Relaxed structures from a DFT study of H at the coincidence interface of Ru(0001) with N-terminated TiN(111)

They can include metastable forms and reference structures, such as a clean host or a free molecule. Learned potentials proposed many of the starting structures, and made any amorphous part.

A slab (HN52Ru96Ti39), relaxed in r2SCAN with the first 42 atoms held:
188
Lattice="10.8172 0 0 -5.4086 9.368 0 0 0 32.32" pbc="T T F"
Ti 9.144 0.447 12.426
Ti 2.055 4.119 12.426
Ti -0.004 6.265 12.419
Ti 2.906 6.959 12.419
Ti -2.037 8.423 12.426
Ti 0.85 9.132 12.419
Ti 4.148 1.972 12.506
Ti 7.049 2.635 12.461
Ti -0.861 3.333 12.506
Ti 4.997 4.84 12.461
Ti -2.885 5.514 12.461
Ti 5.874 7.683 12.506
Ti 1.251 1.207 12.551
N 6.66 4.33 13.327
N 5.814 1.442 13.391
N 8.689 2.129 13.389
N 3.739 3.672 13.389
N -1.234 5.041 13.391
N 4.582 6.506 13.391
N -3.267 7.187 13.389
N 2.965 0.698 13.546
N 0.834 2.946 13.546
N 1.654 5.78 13.539
N -0.399 7.939 13.539
N 2.498 8.637 13.539
N 5.362 9.345 13.546
Ru 1.289 4.349 15.199
Ru -1.455 8.971 15.199
Ru 3.919 9.037 15.199
Ru 2.671 1.917 15.264
Ru 5.382 1.933 15.306
Ru 8.087 2.047 15.318
Ru -0.074 2.081 15.264
Ru 3.969 4.234 15.318
Ru 6.66 4.33 15.319
Ru -1.444 4.422 15.306
Ru 2.573 6.64 15.287
Ru 5.222 6.634 15.306
Ru -2.895 6.707 15.318
Ru -0.114 6.713 15.287
Ru -4.252 8.99 15.264
Ru 1.293 9.004 15.287
H 2.9 0.735 5.442
N 0.019 -0.001 6.52
N 2.911 0.729 6.462
N 5.821 1.433 6.508
N 8.752 2.165 6.504
N 0.849 2.889 6.52
N 3.729 3.601 6.51
N 6.653 4.321 6.496
N -1.25 5.056 6.502
N 1.665 5.769 6.498
N 4.579 6.491 6.502
N -3.338 7.226 6.511
N -0.416 7.95 6.504
N 2.505 8.655 6.498
Ti 4.636 0.227 7.315
Ti 7.505 0.968 7.263
Ti -0.411 1.689 7.282
Ti 2.483 2.471 7.328
Ti 5.409 3.125 7.263
Ti 8.322 3.847 7.257
Ti 0.413 4.582 7.269
Ti 3.331 5.301 7.264
Ti 6.236 5.997 7.263
Ti -1.666 6.731 7.264
Ti 1.26 7.45 7.255
Ti 4.157 8.17 7.271
Ti -3.787 8.848 7.329
N 9.161 0.49 8.79
N 1.26 1.205 8.813
N 4.15 1.922 8.793
N 7.075 2.651 8.783
N -0.826 3.361 8.793
N 2.083 4.079 8.786
N 5 4.805 8.781
N -2.912 5.533 8.783
N -0.001 6.248 8.774
N 2.917 6.972 8.771
N 5.835 7.701 8.787
N -2.084 8.427 8.791
N 0.829 9.137 8.768
Ti 2.913 0.732 9.947
Ti 5.811 1.439 9.933
Ti 8.737 2.158 9.918
Ti 3.745 3.619 9.933
Ti 6.662 4.331 9.889
Ti -1.226 5.039 9.918
Ti 1.674 5.777 9.912
Ti 4.582 6.522 9.922
Ti -3.308 7.214 9.935
Ti -0.405 7.915 9.922
Ti 2.475 8.652 9.912
Ti 0.002 0.01 9.962
Ti 0.827 2.879 9.963
N 4.579 0.24 11.145
N 7.492 0.962 11.126
N 5.408 3.125 11.11
N 8.33 3.848 11.108
N 0.424 4.572 11.143
N 3.327 5.293 11.125
N 6.241 6.017 11.109
N -1.658 6.732 11.128
N 1.252 7.451 11.139
N 4.159 8.176 11.142
N -0.406 1.689 11.178
N 2.496 2.401 11.178
N -3.748 8.901 11.179
Ru -0.105 0.438 17.336
Ru 2.594 0.418 17.337
Ru 5.295 0.414 17.346
Ru 8.017 0.43 17.336
Ru 1.261 2.765 17.337
Ru -0.085 5.107 17.347
Ru 2.603 5.104 17.336
Ru -1.46 7.456 17.336
Ru 1.25 7.452 17.334
Ru 3.949 7.469 17.346
Ru -1.436 2.776 17.364
Ru 3.951 2.75 17.364
Ru 6.664 2.775 17.373
Ru -2.814 5.112 17.373
Ru 5.309 5.103 17.373
Ru -4.173 7.465 17.364
Ru -0.096 1.991 19.491
Ru 2.604 1.98 19.491
Ru 5.314 1.983 19.484
Ru 8.015 1.993 19.484
Ru -1.454 4.337 19.484
Ru 1.257 4.326 19.472
Ru 3.958 4.322 19.485
Ru 6.66 4.329 19.495
Ru -2.813 6.672 19.485
Ru -0.104 6.671 19.466
Ru 2.604 6.668 19.466
Ru 5.3 6.667 19.484
Ru -4.164 9.015 19.491
Ru -1.459 9.009 19.472
Ru 1.253 9.015 19.466
Ru 3.954 9.02 19.471
Ru -0.104 0.426 21.64
Ru 2.603 0.426 21.64
Ru 5.307 0.424 21.637
Ru 8.011 0.423 21.632
Ru -1.453 2.769 21.634
Ru 1.249 2.771 21.64
Ru 3.953 2.767 21.634
Ru 6.659 2.767 21.638
Ru -2.805 5.113 21.639
Ru -0.1 5.113 21.637
Ru 2.598 5.112 21.632
Ru 5.304 5.111 21.638
Ru -4.16 7.455 21.634
Ru -1.452 7.455 21.632
Ru 1.249 7.453 21.626
Ru 3.951 7.454 21.636
Ru -0.104 1.987 23.771
Ru 2.6 1.988 23.77
Ru 5.304 1.987 23.768
Ru 8.01 1.987 23.768
Ru -1.455 4.33 23.768
Ru 1.248 4.33 23.766
Ru 3.951 4.329 23.768
Ru 6.657 4.33 23.77
Ru -2.808 6.673 23.768
Ru -0.104 6.673 23.767
Ru 2.599 6.671 23.767
Ru 5.304 6.672 23.768
Ru -4.16 9.014 23.77
Ru -1.456 9.014 23.766
Ru 1.249 9.013 23.767
Ru 3.952 9.014 23.766
Ru -0.102 0.426 25.816
Ru 2.601 0.428 25.816
Ru 5.308 0.425 25.814
Ru 8.01 0.425 25.814
Ru -1.454 2.769 25.813
Ru 1.248 2.768 25.816
Ru 3.954 2.768 25.813
Ru 6.658 2.767 25.812
Ru -2.806 5.112 25.812
Ru -0.102 5.114 25.814
Ru 2.6 5.112 25.813
Ru 5.304 5.111 25.812
Ru -4.16 7.453 25.813
Ru -1.454 7.454 25.814
Ru 1.249 7.453 25.811
Ru 3.95 7.452 25.814

A slab (HN52Ru96Ti39), relaxed in r2SCAN with the first 42 atoms held:
188
Lattice="10.8172 0 0 -5.4086 9.368 0 0 0 32.32" pbc="T T F"
Ti 9.144 0.447 12.426
Ti 2.055 4.119 12.426
Ti -0.004 6.265 12.419
Ti 2.906 6.959 12.419
Ti -2.037 8.423 12.426
Ti 0.85 9.132 12.419
Ti 4.148 1.972 12.506
Ti 7.049 2.635 12.461
Ti -0.861 3.333 12.506
Ti 4.997 4.84 12.461
Ti -2.885 5.514 12.461
Ti 5.874 7.683 12.506
Ti 1.251 1.207 12.551
N 6.66 4.33 13.327
N 5.814 1.442 13.391
N 8.689 2.129 13.389
N 3.739 3.672 13.389
N -1.234 5.041 13.391
N 4.582 6.506 13.391
N -3.267 7.187 13.389
N 2.965 0.698 13.546
N 0.834 2.946 13.546
N 1.654 5.78 13.539
N -0.399 7.939 13.539
N 2.498 8.637 13.539
N 5.362 9.345 13.546
Ru 1.289 4.349 15.199
Ru -1.455 8.971 15.199
Ru 3.919 9.037 15.199
Ru 2.671 1.917 15.264
Ru 5.382 1.933 15.306
Ru 8.087 2.047 15.318
Ru -0.074 2.081 15.264
Ru 3.969 4.234 15.318
Ru 6.66 4.33 15.319
Ru -1.444 4.422 15.306
Ru 2.573 6.64 15.287
Ru 5.222 6.634 15.306
Ru -2.895 6.707 15.318
Ru -0.114 6.713 15.287
Ru -4.252 8.99 15.264
Ru 1.293 9.004 15.287
N 0.007 0.008 6.517
N 2.911 0.729 6.517
N 5.824 1.448 6.505
N 8.743 2.166 6.507
N 0.835 2.884 6.517
N 3.744 3.607 6.507
N 6.659 4.33 6.499
N -1.245 5.047 6.505
N 1.667 5.767 6.503
N 4.581 6.494 6.505
N -3.326 7.216 6.507
N -0.417 7.935 6.503
N 2.502 8.655 6.503
Ti 1.251 7.452 7.243
Ti 4.575 0.246 7.26
Ti 7.489 0.969 7.253
Ti -0.415 1.687 7.272
Ti 2.499 2.409 7.272
Ti 5.41 3.131 7.252
Ti 8.322 3.848 7.252
Ti 0.421 4.567 7.26
Ti 3.334 5.292 7.253
Ti 6.245 6.011 7.252
Ti -1.662 6.728 7.253
Ti 4.165 8.176 7.26
Ti -3.741 8.892 7.272
N 9.162 0.487 8.803
N 1.251 1.207 8.825
N 4.157 1.929 8.804
N 7.078 2.651 8.793
N -0.827 3.363 8.804
N 2.08 4.084 8.803
N 4.997 4.807 8.793
N -2.913 5.531 8.793
N 0.001 6.249 8.787
N 2.918 6.971 8.788
N 5.832 7.698 8.805
N -2.081 8.418 8.803
N 0.834 9.136 8.788
Ti 0.008 0.006 9.946
Ti 2.913 0.732 9.946
Ti 5.809 1.436 9.916
Ti 8.737 2.157 9.917
Ti 0.833 2.884 9.946
Ti 3.74 3.617 9.917
Ti 6.659 4.33 9.888
Ti -1.226 5.04 9.915
Ti 1.672 5.783 9.905
Ti 4.578 6.513 9.916
Ti -3.315 7.215 9.917
Ti -0.405 7.922 9.904
Ti 2.486 8.652 9.905
N 4.577 0.24 11.143
N 7.492 0.962 11.126
N 5.406 3.124 11.11
N 8.33 3.847 11.11
N 0.425 4.571 11.142
N 3.326 5.293 11.126
N 6.242 6.018 11.11
N -1.657 6.735 11.126
N 1.251 7.452 11.139
N 4.159 8.178 11.142
N -0.404 1.688 11.176
N 2.495 2.4 11.176
N -3.747 8.902 11.176
Ru -0.106 0.437 17.336
Ru 2.594 0.417 17.337
Ru 5.295 0.413 17.346
Ru 8.016 0.43 17.336
Ru 1.26 2.765 17.336
Ru -0.086 5.107 17.347
Ru 2.602 5.103 17.335
Ru -1.462 7.457 17.337
Ru 1.249 7.452 17.333
Ru 3.948 7.469 17.347
Ru 3.951 2.749 17.364
Ru -1.437 2.775 17.365
Ru 6.663 2.775 17.373
Ru -2.815 5.111 17.373
Ru 5.309 5.102 17.372
Ru -4.173 7.465 17.365
Ru -0.098 1.99 19.491
Ru 2.602 1.978 19.49
Ru 5.312 1.982 19.483
Ru 8.013 1.993 19.483
Ru -1.456 4.337 19.484
Ru 1.255 4.326 19.471
Ru 3.957 4.322 19.484
Ru 6.658 4.329 19.494
Ru -2.815 6.673 19.487
Ru -0.107 6.671 19.465
Ru 2.602 6.667 19.465
Ru 5.299 6.667 19.483
Ru -4.164 9.013 19.494
Ru -1.462 9.008 19.475
Ru 1.25 9.014 19.465
Ru 3.953 9.019 19.471
Ru -0.107 0.424 21.643
Ru 2.6 0.426 21.647
Ru 5.304 0.422 21.64
Ru 8.008 0.421 21.63
Ru -1.455 2.768 21.632
Ru 1.246 2.769 21.637
Ru 3.951 2.765 21.63
Ru 6.655 2.767 21.637
Ru -2.808 5.112 21.642
Ru -0.104 5.112 21.633
Ru 2.596 5.111 21.631
Ru 5.302 5.109 21.635
Ru -4.164 7.453 21.641
Ru -1.454 7.454 21.639
Ru 1.247 7.453 21.623
Ru 3.948 7.454 21.633
Ru -0.106 1.987 23.768
Ru 2.596 1.994 23.764
Ru 5.3 1.988 23.766
Ru 8.006 1.986 23.764
Ru -1.457 4.329 23.766
Ru 1.243 4.328 23.768
Ru 3.95 4.327 23.77
Ru 6.652 4.33 23.768
Ru -2.812 6.672 23.775
Ru -0.1 6.668 23.759
Ru 2.596 6.672 23.768
Ru 5.295 6.667 23.762
Ru -4.164 9.013 23.778
Ru -1.459 9.013 23.773
Ru 1.246 9.01 23.765
Ru 3.949 9.011 23.764
Ru -0.118 0.432 25.814
Ru 2.595 0.436 25.836
Ru 5.318 0.43 25.811
Ru 8.005 0.424 25.81
Ru -1.459 2.768 25.809
Ru 1.241 2.767 25.815
Ru 3.954 2.767 25.812
Ru 6.655 2.766 25.809
Ru -2.808 5.096 25.81
Ru -0.109 5.11 25.813
Ru 2.597 5.11 25.812
Ru 5.302 5.106 25.812
Ru -4.173 7.449 25.833
Ru -1.45 7.448 25.833
Ru 1.247 7.455 25.811
Ru 3.945 7.454 25.813
H -2.809 8.23 26.901

A slab (HN52Ru96Ti39), relaxed in r2SCAN with the first 42 atoms held:
188
Lattice="10.8172 0 0 -5.4086 9.368 0 0 0 32.32" pbc="T T F"
Ti 9.144 0.447 12.426
Ti 2.055 4.119 12.426
Ti -0.004 6.265 12.419
Ti 2.906 6.959 12.419
Ti -2.037 8.423 12.426
Ti 0.85 9.132 12.419
Ti 4.148 1.972 12.506
Ti 7.049 2.635 12.461
Ti -0.861 3.333 12.506
Ti 4.997 4.84 12.461
Ti -2.885 5.514 12.461
Ti 5.874 7.683 12.506
Ti 1.251 1.207 12.551
N 6.66 4.33 13.327
N 5.814 1.442 13.391
N 8.689 2.129 13.389
N 3.739 3.672 13.389
N -1.234 5.041 13.391
N 4.582 6.506 13.391
N -3.267 7.187 13.389
N 2.965 0.698 13.546
N 0.834 2.946 13.546
N 1.654 5.78 13.539
N -0.399 7.939 13.539
N 2.498 8.637 13.539
N 5.362 9.345 13.546
Ru 1.289 4.349 15.199
Ru -1.455 8.971 15.199
Ru 3.919 9.037 15.199
Ru 2.671 1.917 15.264
Ru 5.382 1.933 15.306
Ru 8.087 2.047 15.318
Ru -0.074 2.081 15.264
Ru 3.969 4.234 15.318
Ru 6.66 4.33 15.319
Ru -1.444 4.422 15.306
Ru 2.573 6.64 15.287
Ru 5.222 6.634 15.306
Ru -2.895 6.707 15.318
Ru -0.114 6.713 15.287
Ru -4.252 8.99 15.264
Ru 1.293 9.004 15.287
N 0.007 0.009 6.517
N 2.911 0.729 6.517
N 5.825 1.448 6.505
N 8.743 2.166 6.507
N 0.835 2.884 6.517
N 3.744 3.608 6.507
N 6.66 4.33 6.499
N -1.245 5.048 6.505
N 1.667 5.767 6.503
N 4.581 6.494 6.506
N -3.325 7.216 6.507
N -0.417 7.935 6.503
N 2.502 8.656 6.503
Ti 1.251 7.453 7.243
Ti 4.575 0.246 7.26
Ti 7.489 0.969 7.253
Ti -0.415 1.688 7.272
Ti 2.5 2.41 7.272
Ti 5.411 3.131 7.252
Ti 8.323 3.848 7.252
Ti 0.421 4.567 7.26
Ti 3.335 5.292 7.253
Ti 6.246 6.011 7.252
Ti -1.662 6.729 7.253
Ti 4.165 8.177 7.26
Ti -3.741 8.893 7.272
N 9.162 0.487 8.803
N 1.251 1.207 8.825
N 4.157 1.929 8.804
N 7.078 2.651 8.793
N -0.827 3.363 8.805
N 2.08 4.084 8.803
N 4.997 4.807 8.793
N -2.913 5.531 8.794
N 0.001 6.249 8.787
N 2.918 6.972 8.788
N 5.832 7.698 8.805
N -2.081 8.418 8.803
N 0.834 9.137 8.788
Ti 0.008 0.006 9.946
Ti 2.913 0.732 9.946
Ti 5.809 1.436 9.916
Ti 8.737 2.157 9.917
Ti 0.832 2.884 9.946
Ti 3.739 3.618 9.918
Ti 6.659 4.33 9.888
Ti -1.226 5.04 9.916
Ti 1.672 5.784 9.905
Ti 4.578 6.514 9.916
Ti -3.315 7.216 9.917
Ti -0.405 7.922 9.905
Ti 2.486 8.652 9.905
N 4.577 0.24 11.143
N 7.492 0.962 11.126
N 5.406 3.124 11.11
N 8.33 3.848 11.11
N 0.425 4.572 11.142
N 3.326 5.293 11.126
N 6.242 6.018 11.11
N -1.657 6.735 11.126
N 1.251 7.452 11.139
N 4.159 8.178 11.142
N -0.404 1.688 11.177
N 2.495 2.4 11.176
N -3.747 8.902 11.177
Ru -0.106 0.433 17.337
Ru 2.593 0.414 17.336
Ru 5.294 0.41 17.346
Ru 8.016 0.425 17.336
Ru 1.26 2.762 17.337
Ru -0.086 5.104 17.346
Ru 2.601 5.1 17.336
Ru 1.249 7.449 17.334
Ru -1.46 7.452 17.337
Ru 3.948 7.465 17.348
Ru 3.95 2.746 17.364
Ru -1.438 2.772 17.366
Ru 6.664 2.771 17.374
Ru -2.815 5.107 17.374
Ru 5.308 5.099 17.373
Ru -4.175 7.46 17.365
Ru -0.1 1.983 19.491
Ru 2.602 1.971 19.49
Ru 5.313 1.975 19.484
Ru 8.013 1.987 19.487
Ru -1.458 4.327 19.487
Ru 1.254 4.318 19.472
Ru 3.957 4.314 19.485
Ru 6.659 4.32 19.498
Ru -2.816 6.662 19.485
Ru -0.107 6.662 19.466
Ru 2.601 6.66 19.466
Ru 5.298 6.658 19.484
Ru -4.167 9.006 19.491
Ru -1.461 9.001 19.472
Ru 1.251 9.008 19.466
Ru 3.951 9.012 19.472
Ru -0.109 0.412 21.637
Ru 2.599 0.413 21.64
Ru 5.304 0.41 21.634
Ru 8.007 0.411 21.637
Ru -1.456 2.755 21.643
Ru 1.246 2.759 21.637
Ru 3.949 2.755 21.631
Ru 6.654 2.754 21.646
Ru -2.809 5.101 21.646
Ru -0.104 5.101 21.641
Ru 2.595 5.098 21.631
Ru 5.3 5.099 21.642
Ru -4.165 7.442 21.632
Ru -1.455 7.442 21.63
Ru 1.245 7.441 21.626
Ru 3.948 7.442 21.635
Ru -0.101 1.968 23.764
Ru 2.595 1.974 23.773
Ru 5.293 1.969 23.762
Ru 8.006 1.971 23.777
Ru -1.46 4.315 23.777
Ru 1.244 4.312 23.765
Ru 3.946 4.312 23.767
Ru 6.652 4.315 23.778
Ru -2.813 6.665 23.763
Ru -0.109 6.658 23.766
Ru 2.595 6.656 23.764
Ru 5.301 6.658 23.767
Ru -4.167 8.998 23.774
Ru -1.458 8.997 23.769
Ru 1.243 8.998 23.766
Ru 3.949 8.999 23.765
Ru -0.11 0.406 25.817
Ru 2.595 0.411 25.816
Ru 5.305 0.404 25.814
Ru 8.005 0.393 25.813
Ru -1.452 2.747 25.834
Ru 6.644 2.746 25.833
Ru 1.245 2.755 25.817
Ru 3.946 2.754 25.814
Ru -2.813 5.105 25.833
Ru -0.094 5.105 25.813
Ru 2.594 5.095 25.811
Ru 5.286 5.102 25.811
Ru -4.17 7.436 25.814
Ru -1.455 7.437 25.814
Ru 1.244 7.435 25.81
Ru 3.944 7.435 25.811
H 8.009 3.532 26.903

A slab (HN52Ru96Ti39), relaxed in r2SCAN with the first 42 atoms held:
188
Lattice="10.8172 0 0 -5.4086 9.368 0 0 0 32.32" pbc="T T F"
Ti 9.144 0.447 12.426
Ti 2.055 4.119 12.426
Ti -0.004 6.265 12.419
Ti 2.906 6.959 12.419
Ti -2.037 8.423 12.426
Ti 0.85 9.132 12.419
Ti 4.148 1.972 12.506
Ti 7.049 2.635 12.461
Ti -0.861 3.333 12.506
Ti 4.997 4.84 12.461
Ti -2.885 5.514 12.461
Ti 5.874 7.683 12.506
Ti 1.251 1.207 12.551
N 6.66 4.33 13.327
N 5.814 1.442 13.391
N 8.689 2.129 13.389
N 3.739 3.672 13.389
N -1.234 5.041 13.391
N 4.582 6.506 13.391
N -3.267 7.187 13.389
N 2.965 0.698 13.546
N 0.834 2.946 13.546
N 1.654 5.78 13.539
N -0.399 7.939 13.539
N 2.498 8.637 13.539
N 5.362 9.345 13.546
Ru 1.289 4.349 15.199
Ru -1.455 8.971 15.199
Ru 3.919 9.037 15.199
Ru 2.671 1.917 15.264
Ru 5.382 1.933 15.306
Ru 8.087 2.047 15.318
Ru -0.074 2.081 15.264
Ru 3.969 4.234 15.318
Ru 6.66 4.33 15.319
Ru -1.444 4.422 15.306
Ru 2.573 6.64 15.287
Ru 5.222 6.634 15.306
Ru -2.895 6.707 15.318
Ru -0.114 6.713 15.287
Ru -4.252 8.99 15.264
Ru 1.293 9.004 15.287
N 0.007 0.008 6.518
N 2.911 0.729 6.517
N 5.825 1.448 6.506
N 8.743 2.166 6.507
N 0.835 2.884 6.517
N 3.744 3.607 6.507
N 6.66 4.33 6.499
N -1.244 5.047 6.506
N 1.667 5.767 6.503
N 4.581 6.494 6.506
N -3.325 7.216 6.507
N -0.417 7.935 6.503
N 2.502 8.655 6.503
Ti 1.251 7.452 7.244
Ti 4.575 0.246 7.26
Ti 7.489 0.969 7.253
Ti -0.415 1.687 7.272
Ti 2.5 2.409 7.272
Ti 5.411 3.131 7.253
Ti 8.322 3.848 7.252
Ti 0.421 4.567 7.26
Ti 3.335 5.292 7.253
Ti 6.246 6.011 7.252
Ti -1.662 6.728 7.253
Ti 4.165 8.176 7.261
Ti -3.741 8.892 7.272
N 9.162 0.487 8.803
N 1.251 1.207 8.825
N 4.157 1.929 8.804
N 7.078 2.651 8.793
N -0.827 3.362 8.805
N 2.08 4.084 8.803
N 4.997 4.807 8.794
N -2.913 5.531 8.794
N 0.001 6.249 8.787
N 2.918 6.971 8.788
N 5.832 7.697 8.805
N -2.081 8.418 8.803
N 0.834 9.136 8.788
Ti 0.008 0.006 9.946
Ti 2.912 0.731 9.946
Ti 5.809 1.436 9.916
Ti 8.737 2.158 9.917
Ti 0.832 2.884 9.946
Ti 3.739 3.616 9.918
Ti 6.659 4.33 9.888
Ti -1.226 5.041 9.916
Ti 1.672 5.783 9.905
Ti 4.578 6.513 9.916
Ti -3.316 7.215 9.917
Ti -0.405 7.922 9.905
Ti 2.486 8.652 9.905
N 4.577 0.24 11.143
N 7.492 0.962 11.126
N 5.407 3.124 11.11
N 8.33 3.847 11.11
N 0.425 4.571 11.142
N 3.326 5.293 11.126
N 6.242 6.018 11.11
N -1.657 6.734 11.126
N 1.251 7.452 11.139
N 4.159 8.178 11.142
N -0.404 1.688 11.176
N 2.495 2.4 11.176
N -3.747 8.902 11.177
Ru -0.104 0.438 17.336
Ru 2.595 0.418 17.335
Ru 5.296 0.415 17.347
Ru 8.018 0.431 17.335
Ru 1.262 2.766 17.336
Ru -0.084 5.107 17.346
Ru 2.604 5.104 17.336
Ru -1.459 7.457 17.336
Ru 1.251 7.453 17.334
Ru 3.95 7.469 17.347
Ru -1.435 2.776 17.365
Ru 3.952 2.751 17.365
Ru 6.665 2.776 17.373
Ru -2.813 5.112 17.373
Ru 5.31 5.104 17.372
Ru -4.173 7.465 17.365
Ru -0.094 1.992 19.495
Ru 2.605 1.982 19.492
Ru 5.316 1.984 19.483
Ru 8.019 1.995 19.485
Ru -1.452 4.337 19.485
Ru 1.258 4.326 19.473
Ru 3.96 4.323 19.485
Ru 6.662 4.33 19.495
Ru -2.811 6.673 19.484
Ru -0.102 6.672 19.466
Ru 2.606 6.67 19.465
Ru 5.302 6.669 19.484
Ru -4.164 9.017 19.492
Ru -1.457 9.01 19.472
Ru 1.255 9.016 19.466
Ru 3.957 9.021 19.473
Ru -0.101 0.427 21.646
Ru 2.606 0.427 21.639
Ru 5.31 0.425 21.635
Ru 8.013 0.425 21.631
Ru -1.45 2.771 21.641
Ru 1.252 2.772 21.646
Ru 3.955 2.768 21.634
Ru 6.662 2.768 21.639
Ru -2.802 5.113 21.639
Ru -0.098 5.115 21.636
Ru 2.601 5.113 21.633
Ru 5.307 5.113 21.636
Ru -4.158 7.457 21.634
Ru -1.448 7.457 21.631
Ru 1.252 7.455 21.625
Ru 3.953 7.456 21.637
Ru -0.1 1.989 23.774
Ru 2.606 1.988 23.768
Ru 5.307 1.989 23.766
Ru 8.011 1.989 23.766
Ru -1.453 4.333 23.766
Ru 1.252 4.334 23.764
Ru 3.955 4.331 23.765
Ru 6.659 4.333 23.767
Ru -2.804 6.675 23.766
Ru -0.1 6.675 23.769
Ru 2.602 6.673 23.765
Ru 5.308 6.673 23.766
Ru -4.155 9.014 23.768
Ru -1.452 9.016 23.768
Ru 1.252 9.014 23.769
Ru 3.955 9.014 23.764
Ru -0.099 0.404 25.843
Ru 2.615 0.424 25.814
Ru 5.312 0.427 25.814
Ru 8.002 0.421 25.811
Ru -1.471 2.784 25.84
Ru 1.273 2.782 25.842
Ru 3.951 2.772 25.81
Ru 6.668 2.771 25.808
Ru -2.802 5.108 25.809
Ru -0.1 5.129 25.812
Ru 2.601 5.107 25.811
Ru 5.308 5.113 25.808
Ru -4.162 7.46 25.81
Ru -1.45 7.455 25.813
Ru 1.253 7.455 25.812
Ru 3.959 7.459 25.811
H -0.105 1.992 26.876
